Relaxed point defects in Ti6Pd4Rh3GeAs6 (R3)

Each is one defect in a periodic cell, named by the atoms that it adds and removes. Nearby atoms may have rearranged, and its site needn't be the most stable one. Unless it was free, the lattice is the bulk crystal's, which may come from another functional.

One interstitial He atom (As18Ge3HePd12Rh9Ti18), relaxed in r2SCAN with the lattice free:
61
Lattice="5.5114 9.5461 0 0 -19.0921 0 0 -19.0921 -10.145" pbc="T T T"
As 0.768 -27.726 -8.468
As 4.727 -26.357 -8.459
As 1.554 -23.631 -8.468
As 2.332 -19.564 -8.459
As 3.126 -15.451 -8.468
As 3.901 -11.341 -8.459
Ge 5.49 -22.269 -8.426
Rh 1.55 -30 -7.63
Pd 2.37 -25.907 -7.644
Rh 3.133 -21.816 -7.63
Pd 3.9 -17.748 -7.644
Rh 0.766 -14.992 -7.63
Pd 4.689 -13.606 -7.644
Pd 5.49 -9.541 -7.612
Ti 3.927 -24.062 -6.801
Ti 0.785 -21.375 -6.768
Ti 4.72 -20.019 -6.801
Ti 1.558 -17.245 -6.768
Ti 2.313 -13.181 -6.801
Ti 3.106 -9.095 -6.768
As 3.12 -21.815 -5.086
As 3.894 -17.676 -5.096
As 0.771 -15.004 -5.086
As 4.755 -13.637 -5.096
As 1.558 -10.897 -5.086
Ge 5.49 -9.541 -5.069
As 2.311 -6.857 -5.096
Pd 2.429 -13.186 -4.277
Pd 3.865 -5.067 -4.277
Pd 4.667 -0.824 -4.277
Rh 0.763 -21.341 -4.248
Rh 1.539 -17.281 -4.248
Pd 5.49 -15.905 -4.217
Rh 3.146 -9.093 -4.248
Ti 2.308 -19.537 -3.412
Ti 3.11 -15.46 -3.387
Ti 3.936 -11.334 -3.412
Ti 0.784 -8.643 -3.387
Ti 4.715 -7.299 -3.412
Ti 1.555 -4.52 -3.387
He 5.49 -3.177 -3.408
As 1.552 -17.263 -1.699
As 2.337 -13.196 -1.703
As 3.124 -9.091 -1.699
As 3.902 -4.982 -1.703
As 0.772 -2.269 -1.699
As 4.722 -0.899 -1.703
Ge 5.49 3.187 -1.689
Pd 3.906 -11.384 -0.864
Rh 0.761 -8.618 -0.869
Pd 4.687 -7.248 -0.864
Rh 1.544 -4.553 -0.869
Pd 2.367 -0.446 -0.864
Rh 3.143 3.639 -0.869
Pd 5.49 -3.177 -0.776
Ti 0.782 -14.999 0
Ti 1.548 -10.89 0
Ti 2.308 -6.817 -0.041
Ti 3.118 -2.735 0
Ti 3.929 1.399 -0.041
Ti 4.722 5.433 -0.041
